Relaxed surfaces of Hf3Zr5N2 (Ibam)

Miller indices refer to the conventional cell with roughly a = 8.8 Å, b = 13.2 Å, c = 6.5 Å. A slab's termination, or an adsorbate's site, needn't be the most stable one. Unless it was free, the lattice is the bulk crystal's, which may come from another functional.

A (021) slab (24 Hf, 16 N and 40 Zr atoms), relaxed in r2SCAN:
80
Lattice="8.7073 0 0 0 18.5754 0 0 0 22.1373" pbc="T T F"
N 4.396 8.212 7.403
N 8.665 17.5 7.403
N 8.665 3.375 7.491
N 4.396 12.663 7.491
Zr 2.158 3.409 7.614
Zr 4.364 5.915 7.608
Zr 2.206 8.118 7.637
Zr 2.196 12.697 7.614
Zr 8.697 15.203 7.608
Zr 2.147 17.406 7.637
Zr 4.365 1.083 7.746
Hf 6.54 3.415 7.655
Hf 6.511 8.11 7.684
Zr 8.695 10.37 7.746
Hf 6.521 12.703 7.655
Hf 6.55 17.398 7.684
Hf 8.684 1.128 7.803
Zr 8.691 5.666 7.754
Hf 4.376 10.416 7.803
Zr 4.37 14.954 7.754
Hf 2.227 1.132 9.82
Zr 6.472 1.129 9.842
Zr 4.348 3.44 9.79
Hf 2.234 5.727 9.779
Zr 6.462 5.734 9.814
Hf 2.127 10.42 9.82
Zr 6.589 10.416 9.842
Zr 0.005 12.727 9.79
Hf 2.12 15.015 9.779
Zr 6.599 15.022 9.814
Zr 0.007 7.956 9.938
Zr 4.345 8.106 9.863
Zr 4.347 17.244 9.938
Zr 0.009 17.393 9.863
N 0.026 1.134 9.97
Hf 0 3.431 9.953
N 0.027 5.676 9.996
N 4.328 10.421 9.97
Hf 4.353 12.719 9.953
N 4.326 14.964 9.996
N 8.68 3.461 12.141
N 4.381 12.748 12.141
Zr 8.701 1.181 12.199
Hf 0 5.706 12.184
N 8.681 8.003 12.168
Zr 4.36 10.469 12.199
Hf 4.354 14.993 12.184
N 4.379 17.291 12.168
Zr 4.362 1.031 12.274
Zr 2.245 3.403 12.323
Zr 4.359 5.697 12.347
Zr 2.236 8.008 12.295
Hf 6.48 8.005 12.317
Zr 8.699 10.319 12.274
Zr 2.108 12.69 12.323
Zr 8.702 14.985 12.347
Zr 2.118 17.296 12.295
Hf 6.581 17.292 12.317
Hf 6.474 3.41 12.358
Hf 6.587 12.698 12.358
Hf 0.023 8.009 14.334
Hf 4.331 17.297 14.334
Zr 0.017 3.47 14.384
Zr 4.342 8.054 14.391
Zr 4.337 12.758 14.384
Zr 0.012 17.342 14.391
Hf 2.196 1.027 14.453
Zr 6.501 1.019 14.5
Zr 4.343 3.222 14.53
Hf 2.167 5.722 14.482
Zr 6.549 5.728 14.524
Hf 2.157 10.314 14.453
Zr 6.56 10.307 14.5
Zr 0.01 12.509 14.53
Hf 2.186 15.009 14.482
Zr 6.512 15.016 14.524
N 0.042 5.762 14.647
N 4.311 15.05 14.647
N 4.312 0.925 14.734
N 0.042 10.213 14.734

A (021) slab with H added as an adsorbate (1 H, 24 Hf, 16 N and 40 Zr atoms), relaxed in r2SCAN with the first 40 atoms held:
81
Lattice="8.7073 0 0 0 18.5754 0 0 0 22.1373" pbc="T T F"
N 8.665 3.375 6.241
N 4.396 8.212 6.153
N 4.396 12.663 6.241
N 8.665 17.5 6.153
Zr 2.158 3.409 6.364
Hf 6.54 3.415 6.405
Zr 4.364 5.915 6.358
Zr 2.206 8.118 6.387
Hf 6.511 8.11 6.434
Zr 2.196 12.697 6.364
Hf 6.521 12.703 6.405
Zr 8.697 15.203 6.358
Zr 2.147 17.406 6.387
Hf 6.55 17.398 6.434
Zr 4.365 1.083 6.496
Zr 8.691 5.666 6.504
Zr 8.695 10.37 6.496
Zr 4.37 14.954 6.504
Hf 8.684 1.128 6.553
Hf 4.376 10.416 6.553
Zr 4.348 3.44 8.54
Hf 2.234 5.727 8.529
Zr 0.005 12.727 8.54
Hf 2.12 15.015 8.529
Hf 2.227 1.132 8.57
Zr 6.472 1.129 8.592
Zr 6.462 5.734 8.564
Zr 4.345 8.106 8.613
Hf 2.127 10.42 8.57
Zr 6.589 10.416 8.592
Zr 6.599 15.022 8.564
Zr 0.009 17.393 8.613
N 0.026 1.134 8.72
Hf 0 3.431 8.703
N 0.027 5.676 8.746
Zr 0.007 7.956 8.688
N 4.328 10.421 8.72
Hf 4.353 12.719 8.703
N 4.326 14.964 8.746
Zr 4.347 17.244 8.688
Zr 8.702 1.177 10.937
N 8.681 3.454 10.896
Hf 0.001 5.702 10.938
N 8.682 8.001 10.921
N 4.381 12.751 10.894
Hf 4.354 14.997 10.935
N 4.38 17.296 10.918
Zr 4.359 1.038 11.02
Zr 8.7 10.318 11.027
Zr 4.36 10.47 10.951
Zr 2.124 17.3 11.042
Zr 2.25 3.409 11.061
Hf 6.47 3.419 11.097
Zr 4.357 5.696 11.111
Zr 2.235 8.003 11.052
Hf 6.481 7.998 11.073
Zr 2.108 12.691 11.08
Hf 6.588 12.7 11.111
Zr 8.705 14.991 11.092
Hf 6.577 17.291 11.057
H 0.015 1.218 13.125
Zr 0.016 3.457 13.146
Hf 0.023 8.003 13.089
Zr 4.342 8.053 13.149
Zr 4.338 12.765 13.137
Hf 4.336 17.304 13.089
Zr 0.006 17.36 13.142
Hf 2.212 1.034 13.197
Zr 6.497 1.03 13.245
Hf 2.163 5.708 13.243
Hf 2.156 10.315 13.207
Hf 2.186 15.025 13.232
Zr 4.346 3.225 13.294
Zr 6.553 5.715 13.283
Zr 6.561 10.308 13.253
Zr 0.009 12.513 13.281
Zr 6.516 15.029 13.272
N 0.042 5.75 13.401
N 4.313 15.054 13.399
N 4.318 0.934 13.489
N 0.042 10.208 13.486

A (021) slab with OH added as an adsorbate (1 H, 24 Hf, 16 N, 1 O and 40 Zr atoms), relaxed in r2SCAN with the first 40 atoms held:
82
Lattice="8.7073 0 0 0 18.5754 0 0 0 22.1373" pbc="T T F"
N 8.665 3.375 6.241
N 4.396 8.212 6.153
N 4.396 12.663 6.241
N 8.665 17.5 6.153
Zr 2.158 3.409 6.364
Hf 6.54 3.415 6.405
Zr 4.364 5.915 6.358
Zr 2.206 8.118 6.387
Hf 6.511 8.11 6.434
Zr 2.196 12.697 6.364
Hf 6.521 12.703 6.405
Zr 8.697 15.203 6.358
Zr 2.147 17.406 6.387
Hf 6.55 17.398 6.434
Zr 4.365 1.083 6.496
Zr 8.691 5.666 6.504
Zr 8.695 10.37 6.496
Zr 4.37 14.954 6.504
Hf 8.684 1.128 6.553
Hf 4.376 10.416 6.553
Zr 4.348 3.44 8.54
Hf 2.234 5.727 8.529
Zr 0.005 12.727 8.54
Hf 2.12 15.015 8.529
Hf 2.227 1.132 8.57
Zr 6.472 1.129 8.592
Zr 6.462 5.734 8.564
Zr 4.345 8.106 8.613
Hf 2.127 10.42 8.57
Zr 6.589 10.416 8.592
Zr 6.599 15.022 8.564
Zr 0.009 17.393 8.613
N 0.026 1.134 8.72
Hf 0 3.431 8.703
N 0.027 5.676 8.746
Zr 0.007 7.956 8.688
N 4.328 10.421 8.72
Hf 4.353 12.719 8.703
N 4.326 14.964 8.746
Zr 4.347 17.244 8.688
Zr 8.701 14.978 10.827
Zr 8.705 1.174 10.949
N 8.681 3.458 10.896
Hf 0.001 5.705 10.94
N 8.682 8.011 10.922
N 4.384 12.753 10.898
Hf 4.355 14.993 10.935
N 4.38 17.288 10.921
Zr 4.36 1.012 11.039
Zr 8.702 10.332 11.041
Zr 4.363 10.487 10.955
Zr 2.245 3.396 11.087
Hf 6.476 3.404 11.119
Zr 4.359 5.696 11.12
Zr 2.236 8.008 11.054
Hf 6.482 8.004 11.074
Zr 2.083 12.729 11.11
Hf 6.615 12.726 11.142
Zr 2.098 17.245 11.06
Hf 6.6 17.252 11.073
Zr 0.017 3.464 13.142
Hf 0.023 8.016 13.092
Zr 4.346 8.066 13.147
Zr 4.344 12.775 13.146
Hf 4.337 17.279 13.093
Hf 2.192 1.007 13.214
Hf 2.166 5.725 13.243
Hf 2.158 10.329 13.215
Zr 0.009 17.337 13.17
Zr 6.512 0.999 13.256
Zr 4.346 3.211 13.289
Zr 6.552 5.73 13.282
Zr 6.564 10.324 13.264
Hf 2.19 15.004 13.253
Zr 6.523 15.012 13.293
N 0.043 5.762 13.403
Zr 0.016 12.506 13.358
N 4.323 15.046 13.399
N 4.312 0.91 13.493
N 0.044 10.22 13.496
O 0.073 14.811 14.21
H 0.077 14.849 15.18

A (021) slab with OH added as an adsorbate (1 H, 24 Hf, 16 N, 1 O and 40 Zr atoms), relaxed in r2SCAN with the first 40 atoms held:
82
Lattice="8.7073 0 0 0 18.5754 0 0 0 22.1373" pbc="T T F"
N 8.665 3.375 6.241
N 4.396 8.212 6.153
N 4.396 12.663 6.241
N 8.665 17.5 6.153
Zr 2.158 3.409 6.364
Hf 6.54 3.415 6.405
Zr 4.364 5.915 6.358
Zr 2.206 8.118 6.387
Hf 6.511 8.11 6.434
Zr 2.196 12.697 6.364
Hf 6.521 12.703 6.405
Zr 8.697 15.203 6.358
Zr 2.147 17.406 6.387
Hf 6.55 17.398 6.434
Zr 4.365 1.083 6.496
Zr 8.691 5.666 6.504
Zr 8.695 10.37 6.496
Zr 4.37 14.954 6.504
Hf 8.684 1.128 6.553
Hf 4.376 10.416 6.553
Zr 4.348 3.44 8.54
Hf 2.234 5.727 8.529
Zr 0.005 12.727 8.54
Hf 2.12 15.015 8.529
Hf 2.227 1.132 8.57
Zr 6.472 1.129 8.592
Zr 6.462 5.734 8.564
Zr 4.345 8.106 8.613
Hf 2.127 10.42 8.57
Zr 6.589 10.416 8.592
Zr 6.599 15.022 8.564
Zr 0.009 17.393 8.613
N 0.026 1.134 8.72
Hf 0 3.431 8.703
N 0.027 5.676 8.746
Zr 0.007 7.956 8.688
N 4.328 10.421 8.72
Hf 4.353 12.719 8.703
N 4.326 14.964 8.746
Zr 4.347 17.244 8.688
N 8.678 3.469 10.923
Hf 8.702 5.71 10.932
N 8.68 8.01 10.913
Zr 4.361 10.469 10.947
N 4.378 12.749 10.893
Hf 4.359 14.991 10.937
N 4.356 17.295 10.927
Zr 4.333 1.031 11.027
Zr 0.046 1.184 10.966
Zr 2.231 8.022 11.026
Zr 8.699 10.331 11.026
Zr 2.101 17.243 11.023
Zr 2.245 3.418 11.108
Hf 6.476 3.392 11.097
Zr 4.379 5.701 11.068
Hf 6.484 8.019 11.058
Zr 2.106 12.694 11.071
Hf 6.583 12.688 11.115
Zr 8.678 14.953 11.103
Hf 6.566 17.298 11.063
Hf 0.022 8.013 13.079
Zr 4.349 8.059 13.124
Zr 4.333 12.752 13.139
Zr 0.024 17.317 13.11
Hf 4.303 17.285 13.086
Zr 6.458 1 13.214
Zr 0.081 3.476 13.203
Hf 2.191 5.773 13.188
Hf 2.159 10.307 13.206
Hf 2.177 14.993 13.235
Zr 4.37 3.241 13.254
Zr 6.547 5.73 13.27
Zr 6.56 10.305 13.254
Zr 0.011 12.509 13.288
Zr 6.504 15.019 13.278
Hf 2.16 1.121 13.378
N 0.047 5.763 13.367
N 4.308 15.043 13.399
N 4.281 0.908 13.468
N 0.043 10.215 13.487
O 1.105 2.314 14.798
H 0.585 1.89 15.491

A (021) slab with OH added as an adsorbate (1 H, 24 Hf, 16 N, 1 O and 40 Zr atoms), relaxed in r2SCAN with the first 40 atoms held:
82
Lattice="8.7073 0 0 0 18.5754 0 0 0 22.1373" pbc="T T F"
N 8.665 3.375 6.241
N 4.396 8.212 6.153
N 4.396 12.663 6.241
N 8.665 17.5 6.153
Zr 2.158 3.409 6.364
Hf 6.54 3.415 6.405
Zr 4.364 5.915 6.358
Zr 2.206 8.118 6.387
Hf 6.511 8.11 6.434
Zr 2.196 12.697 6.364
Hf 6.521 12.703 6.405
Zr 8.697 15.203 6.358
Zr 2.147 17.406 6.387
Hf 6.55 17.398 6.434
Zr 4.365 1.083 6.496
Zr 8.691 5.666 6.504
Zr 8.695 10.37 6.496
Zr 4.37 14.954 6.504
Hf 8.684 1.128 6.553
Hf 4.376 10.416 6.553
Zr 4.348 3.44 8.54
Hf 2.234 5.727 8.529
Zr 0.005 12.727 8.54
Hf 2.12 15.015 8.529
Hf 2.227 1.132 8.57
Zr 6.472 1.129 8.592
Zr 6.462 5.734 8.564
Zr 4.345 8.106 8.613
Hf 2.127 10.42 8.57
Zr 6.589 10.416 8.592
Zr 6.599 15.022 8.564
Zr 0.009 17.393 8.613
N 0.026 1.134 8.72
Hf 0 3.431 8.703
N 0.027 5.676 8.746
Zr 0.007 7.956 8.688
N 4.328 10.421 8.72
Hf 4.353 12.719 8.703
N 4.326 14.964 8.746
Zr 4.347 17.244 8.688
Zr 0.004 1.188 10.941
N 8.678 3.462 10.891
Hf 0.001 5.702 10.936
N 8.683 8 10.917
Zr 4.328 10.483 10.944
N 4.372 12.75 10.897
Hf 4.373 14.989 10.938
N 4.398 17.28 10.928
Zr 4.352 1.032 11.017
Hf 6.483 7.995 11.05
Zr 0.004 10.323 11.049
Zr 2.127 17.282 11.036
Hf 6.59 17.327 11.031
Zr 2.246 3.406 11.072
Hf 6.468 3.404 11.107
Zr 4.355 5.688 11.101
Zr 2.23 7.996 11.05
Zr 2.082 12.712 11.119
Zr 8.643 14.983 11.103
Hf 6.587 12.678 11.176
Zr 0.016 3.467 13.133
Hf 0.012 7.999 13.09
Zr 4.341 8.038 13.131
Zr 4.304 12.745 13.136
Hf 4.35 17.303 13.085
Zr 8.682 17.353 13.107
Hf 2.192 1.018 13.2
Zr 6.497 1.034 13.245
Hf 2.162 5.715 13.237
Hf 2.159 10.299 13.215
Zr 6.513 10.25 13.217
Hf 2.215 15.037 13.211
Zr 4.338 3.227 13.281
Zr 6.544 5.73 13.273
N 0.035 5.753 13.399
Zr 6.526 14.903 13.434
N 4.332 15.068 13.393
N 4.304 0.93 13.48
N 0.03 10.187 13.503
Zr 8.621 12.43 13.479
O 7.618 13.756 14.912
H 8.084 14.177 15.642

A (021) slab with O added as an adsorbate (24 Hf, 16 N, 1 O and 40 Zr atoms), relaxed in r2SCAN with the first 40 atoms held:
81
Lattice="8.7073 0 0 0 18.5754 0 0 0 22.1373" pbc="T T F"
N 8.665 3.375 6.241
N 4.396 8.212 6.153
N 4.396 12.663 6.241
N 8.665 17.5 6.153
Zr 2.158 3.409 6.364
Hf 6.54 3.415 6.405
Zr 4.364 5.915 6.358
Zr 2.206 8.118 6.387
Hf 6.511 8.11 6.434
Zr 2.196 12.697 6.364
Hf 6.521 12.703 6.405
Zr 8.697 15.203 6.358
Zr 2.147 17.406 6.387
Hf 6.55 17.398 6.434
Zr 4.365 1.083 6.496
Zr 8.691 5.666 6.504
Zr 8.695 10.37 6.496
Zr 4.37 14.954 6.504
Hf 8.684 1.128 6.553
Hf 4.376 10.416 6.553
Zr 4.348 3.44 8.54
Hf 2.234 5.727 8.529
Zr 0.005 12.727 8.54
Hf 2.12 15.015 8.529
Hf 2.227 1.132 8.57
Zr 6.472 1.129 8.592
Zr 6.462 5.734 8.564
Zr 4.345 8.106 8.613
Hf 2.127 10.42 8.57
Zr 6.589 10.416 8.592
Zr 6.599 15.022 8.564
Zr 0.009 17.393 8.613
N 0.026 1.134 8.72
Hf 0 3.431 8.703
N 0.027 5.676 8.746
Zr 0.007 7.956 8.688
N 4.328 10.421 8.72
Hf 4.353 12.719 8.703
N 4.326 14.964 8.746
Zr 4.347 17.244 8.688
Zr 8.7 1.17 10.933
N 8.68 3.453 10.898
Hf 0.001 5.705 10.936
N 8.681 8.002 10.922
N 4.38 12.756 10.896
Hf 4.354 15.003 10.937
N 4.38 17.296 10.915
Zr 4.359 1.039 10.985
Zr 2.264 3.414 11.028
Zr 8.699 10.321 11.029
Zr 4.359 10.475 10.954
Zr 2.116 17.295 11.035
Hf 6.456 3.423 11.063
Zr 4.356 5.713 11.091
Zr 2.234 8.006 11.052
Hf 6.481 8.003 11.072
Zr 2.108 12.697 11.088
Hf 6.586 12.703 11.119
Zr 8.701 14.98 11.106
Hf 6.584 17.293 11.058
Zr 0.016 3.42 13.114
Hf 0.022 7.994 13.09
Zr 4.342 8.046 13.146
Zr 4.336 12.774 13.142
Hf 4.335 17.324 13.079
Hf 2.202 1.062 13.192
Zr 6.504 1.058 13.238
Hf 2.161 5.691 13.233
Hf 2.155 10.312 13.212
Hf 2.18 15.049 13.228
Zr 0.009 17.437 13.18
Zr 4.347 3.234 13.262
Zr 6.552 5.699 13.272
Zr 6.561 10.305 13.257
Zr 0.009 12.515 13.289
Zr 6.518 15.049 13.266
N 0.039 5.723 13.383
N 4.31 15.067 13.4
N 4.322 0.943 13.479
O 0.04 1.175 13.491
N 0.041 10.203 13.486

A (021) slab (24 Hf, 16 N and 40 Zr atoms), relaxed in RPBE:
80
Lattice="8.8592 0 0 0 18.652 0 0 0 22.1536" pbc="T T F"
N 4.392 5.934 7.388
N 0.037 15.26 7.388
N 0.038 1.099 7.461
N 4.391 10.425 7.461
Zr 6.674 1.127 7.626
Zr 4.421 3.631 7.625
Zr 6.594 5.852 7.638
Zr 6.615 10.453 7.626
Zr 0.008 12.957 7.625
Zr 6.694 15.178 7.638
Hf 2.195 1.133 7.662
Zr 0.013 3.388 7.747
Hf 2.252 5.846 7.682
Zr 0.01 8.122 7.743
Hf 2.234 10.458 7.662
Zr 4.417 12.714 7.747
Hf 2.178 15.172 7.682
Zr 4.42 17.448 7.743
Hf 4.411 8.163 7.792
Hf 0.019 17.489 7.792
Zr 4.432 1.153 9.829
Zr 2.272 3.464 9.824
Hf 6.593 3.457 9.797
Zr 2.168 8.161 9.846
Hf 6.687 8.165 9.828
Zr 8.857 10.479 9.829
Zr 2.158 12.79 9.824
Hf 6.696 12.783 9.797
Zr 2.261 17.487 9.846
Hf 6.602 17.491 9.828
Zr 8.852 5.708 9.934
Zr 4.438 5.837 9.876
Zr 4.437 15.034 9.934
Zr 8.851 15.163 9.876
Hf 8.857 1.146 9.962
N 8.836 3.42 9.986
N 4.452 8.157 9.981
Hf 4.432 10.472 9.962
N 4.453 12.746 9.986
N 8.837 17.483 9.981
N 0.023 1.173 12.168
Hf 0.002 3.446 12.191
N 0.022 5.761 12.173
Zr 4.422 8.21 12.22
N 4.406 10.499 12.168
Hf 4.428 12.772 12.191
N 4.408 15.087 12.173
Zr 0.007 17.536 12.22
Zr 6.587 1.128 12.33
Zr 4.427 3.439 12.324
Hf 2.257 5.753 12.326
Zr 6.598 5.757 12.308
Zr 0.008 8.081 12.278
Zr 6.702 10.454 12.33
Zr 0.003 12.765 12.324
Hf 2.172 15.079 12.326
Zr 6.691 15.083 12.308
Zr 4.422 17.407 12.278
Hf 2.266 1.136 12.356
Hf 2.164 10.462 12.356
Zr 8.847 1.204 14.406
Zr 4.439 5.796 14.411
Hf 8.84 5.755 14.361
Zr 4.442 10.53 14.406
Hf 4.449 15.081 14.361
Zr 8.85 15.122 14.411
Zr 4.438 0.961 14.529
Zr 2.185 3.465 14.528
Hf 6.664 3.46 14.491
Zr 2.165 8.066 14.515
Hf 6.681 8.072 14.471
Zr 8.851 10.287 14.529
Zr 2.245 12.791 14.528
Hf 6.625 12.786 14.491
Zr 2.265 17.392 14.515
Hf 6.608 17.398 14.471
N 8.821 3.493 14.692
N 4.468 12.819 14.692
N 8.822 7.984 14.766
N 4.467 17.31 14.766

A (021) slab with H added as an adsorbate (1 H, 24 Hf, 16 N and 40 Zr atoms), relaxed in RPBE with the first 40 atoms held:
81
Lattice="8.8592 0 0 0 18.652 0 0 0 22.1536" pbc="T T F"
N 4.392 5.934 6.138
N 0.037 15.26 6.138
N 0.038 1.099 6.211
N 4.391 10.425 6.211
Hf 2.195 1.133 6.412
Zr 6.674 1.127 6.376
Zr 4.421 3.631 6.375
Hf 2.252 5.846 6.432
Zr 6.594 5.852 6.388
Hf 2.234 10.458 6.412
Zr 6.615 10.453 6.376
Zr 0.008 12.957 6.375
Hf 2.178 15.172 6.432
Zr 6.694 15.178 6.388
Zr 0.013 3.388 6.497
Zr 0.01 8.122 6.493
Hf 4.411 8.163 6.542
Zr 4.417 12.714 6.497
Zr 4.42 17.448 6.493
Hf 0.019 17.489 6.542
Hf 6.593 3.457 8.547
Hf 6.696 12.783 8.547
Zr 4.432 1.153 8.579
Zr 2.272 3.464 8.574
Zr 4.438 5.837 8.626
Zr 2.168 8.161 8.596
Hf 6.687 8.165 8.578
Zr 8.857 10.479 8.579
Zr 2.158 12.79 8.574
Zr 8.851 15.163 8.626
Zr 2.261 17.487 8.596
Hf 6.602 17.491 8.578
Hf 8.857 1.146 8.712
N 8.836 3.42 8.736
Zr 8.852 5.708 8.684
N 4.452 8.157 8.731
Hf 4.432 10.472 8.712
N 4.453 12.746 8.736
Zr 4.437 15.034 8.684
N 8.837 17.483 8.731
N 0.023 1.174 10.918
Hf 0.001 3.448 10.94
N 0.024 5.766 10.921
N 4.407 10.493 10.921
Hf 4.43 12.767 10.943
N 4.408 15.085 10.923
Zr 0.008 8.087 11.025
Zr 4.423 8.208 10.961
Zr 4.422 17.408 11.029
Zr 0.008 17.537 10.97
Hf 2.268 1.139 11.107
Zr 6.586 1.128 11.084
Zr 4.429 3.446 11.066
Hf 2.255 5.751 11.063
Zr 6.603 5.76 11.054
Hf 2.161 10.472 11.093
Zr 6.706 10.46 11.066
Zr 0.001 12.766 11.082
Hf 2.173 15.076 11.077
Zr 6.69 15.081 11.062
Hf 8.847 5.762 13.112
Hf 4.448 15.077 13.111
Zr 8.848 1.209 13.155
Hf 6.664 3.472 13.24
Zr 4.436 5.809 13.161
Hf 6.696 8.078 13.216
H 4.435 8.25 13.188
Zr 4.443 10.519 13.166
Hf 6.622 12.774 13.248
Zr 8.85 15.119 13.164
Hf 6.606 17.4 13.225
Zr 4.438 0.965 13.277
Zr 2.188 3.476 13.274
Zr 2.166 8.077 13.261
Zr 8.854 10.292 13.283
Zr 2.248 12.781 13.283
Zr 2.266 17.394 13.266
N 8.822 3.496 13.444
N 4.468 12.811 13.442
N 8.829 7.994 13.514
N 4.467 17.307 13.515

A (021) slab with H added as an adsorbate (1 H, 24 Hf, 16 N and 40 Zr atoms), relaxed in RPBE with the first 40 atoms held:
81
Lattice="8.8592 0 0 0 18.652 0 0 0 22.1536" pbc="T T F"
N 4.392 5.934 6.138
N 0.037 15.26 6.138
N 0.038 1.099 6.211
N 4.391 10.425 6.211
Hf 2.195 1.133 6.412
Zr 6.674 1.127 6.376
Zr 4.421 3.631 6.375
Hf 2.252 5.846 6.432
Zr 6.594 5.852 6.388
Hf 2.234 10.458 6.412
Zr 6.615 10.453 6.376
Zr 0.008 12.957 6.375
Hf 2.178 15.172 6.432
Zr 6.694 15.178 6.388
Zr 0.013 3.388 6.497
Zr 0.01 8.122 6.493
Hf 4.411 8.163 6.542
Zr 4.417 12.714 6.497
Zr 4.42 17.448 6.493
Hf 0.019 17.489 6.542
Hf 6.593 3.457 8.547
Hf 6.696 12.783 8.547
Zr 4.432 1.153 8.579
Zr 2.272 3.464 8.574
Zr 4.438 5.837 8.626
Zr 2.168 8.161 8.596
Hf 6.687 8.165 8.578
Zr 8.857 10.479 8.579
Zr 2.158 12.79 8.574
Zr 8.851 15.163 8.626
Zr 2.261 17.487 8.596
Hf 6.602 17.491 8.578
Hf 8.857 1.146 8.712
N 8.836 3.42 8.736
Zr 8.852 5.708 8.684
N 4.452 8.157 8.731
Hf 4.432 10.472 8.712
N 4.453 12.746 8.736
Zr 4.437 15.034 8.684
N 8.837 17.483 8.731
N 0.025 1.173 10.943
Hf 0 3.443 10.94
N 0.016 5.761 10.919
N 4.408 10.503 10.917
Hf 4.427 12.779 10.941
N 4.427 15.097 10.926
Zr 0.004 8.086 11.025
Zr 4.422 8.212 10.969
Zr 6.707 15.064 11.045
Zr 4.442 17.414 11.024
Zr 8.836 17.527 10.967
Hf 2.26 1.114 11.101
Zr 6.578 1.142 11.064
Zr 4.401 3.445 11.053
Hf 2.25 5.762 11.071
Zr 6.594 5.759 11.051
Hf 2.165 10.458 11.106
Zr 6.703 10.456 11.075
Zr 0.016 12.756 11.054
Hf 2.186 15.09 11.069
Hf 8.836 5.753 13.106
Hf 4.47 15.09 13.109
Zr 8.853 15.119 13.144
Zr 8.772 1.173 13.201
Hf 6.646 3.47 13.224
Zr 4.428 5.792 13.152
Hf 6.679 8.07 13.222
Zr 4.444 10.533 13.154
Hf 6.635 12.785 13.232
Zr 4.43 0.981 13.258
Zr 2.174 3.46 13.276
Zr 2.161 8.065 13.265
Zr 8.851 10.287 13.272
Zr 2.248 12.804 13.269
Zr 2.298 17.394 13.256
Hf 6.647 17.498 13.33
N 8.805 3.482 13.422
N 4.472 12.824 13.436
N 8.818 7.983 13.513
N 4.497 17.318 13.506
H 7.889 18.519 14.576

A (021) slab with H added as an adsorbate (1 H, 24 Hf, 16 N and 40 Zr atoms), relaxed in RPBE with the first 40 atoms held:
81
Lattice="8.8592 0 0 0 18.652 0 0 0 22.1536" pbc="T T F"
N 4.392 5.934 6.138
N 0.037 15.26 6.138
N 0.038 1.099 6.211
N 4.391 10.425 6.211
Hf 2.195 1.133 6.412
Zr 6.674 1.127 6.376
Zr 4.421 3.631 6.375
Hf 2.252 5.846 6.432
Zr 6.594 5.852 6.388
Hf 2.234 10.458 6.412
Zr 6.615 10.453 6.376
Zr 0.008 12.957 6.375
Hf 2.178 15.172 6.432
Zr 6.694 15.178 6.388
Zr 0.013 3.388 6.497
Zr 0.01 8.122 6.493
Hf 4.411 8.163 6.542
Zr 4.417 12.714 6.497
Zr 4.42 17.448 6.493
Hf 0.019 17.489 6.542
Hf 6.593 3.457 8.547
Hf 6.696 12.783 8.547
Zr 4.432 1.153 8.579
Zr 2.272 3.464 8.574
Zr 4.438 5.837 8.626
Zr 2.168 8.161 8.596
Hf 6.687 8.165 8.578
Zr 8.857 10.479 8.579
Zr 2.158 12.79 8.574
Zr 8.851 15.163 8.626
Zr 2.261 17.487 8.596
Hf 6.602 17.491 8.578
Hf 8.857 1.146 8.712
N 8.836 3.42 8.736
Zr 8.852 5.708 8.684
N 4.452 8.157 8.731
Hf 4.432 10.472 8.712
N 4.453 12.746 8.736
Zr 4.437 15.034 8.684
N 8.837 17.483 8.731
N 0.025 1.177 10.916
Hf 0.001 3.451 10.941
N 0.042 5.771 10.925
N 4.411 10.501 10.941
Hf 4.429 12.768 10.941
N 4.402 15.087 10.919
Zr 0.026 8.088 11.024
Zr 4.394 8.206 10.967
Zr 8.833 12.772 11.05
Zr 4.418 17.413 11.025
Zr 0.009 17.539 10.969
Hf 2.269 1.14 11.101
Zr 6.587 1.123 11.079
Zr 4.442 3.431 11.053
Hf 2.273 5.733 11.059
Zr 6.612 5.767 11.053
Zr 6.703 10.427 11.067
Hf 2.157 10.48 11.094
Hf 2.169 15.079 11.065
Zr 6.682 15.097 11.054
Hf 0.007 5.761 13.108
Zr 4.432 5.797 13.143
Hf 4.443 15.079 13.105
Zr 8.847 1.206 13.152
Hf 6.668 3.473 13.235
Hf 6.716 8.072 13.205
Zr 4.369 10.503 13.206
Hf 6.617 12.782 13.238
Zr 8.841 15.121 13.151
Hf 6.603 17.399 13.222
Zr 4.439 0.964 13.273
Zr 2.197 3.462 13.266
Zr 8.843 10.306 13.255
Zr 2.225 12.806 13.257
Zr 2.264 17.39 13.265
N 8.826 3.497 13.438
Zr 2.203 8.173 13.378
N 4.457 12.807 13.415
N 8.856 7.989 13.503
N 4.462 17.311 13.512
H 3.507 9.223 14.59
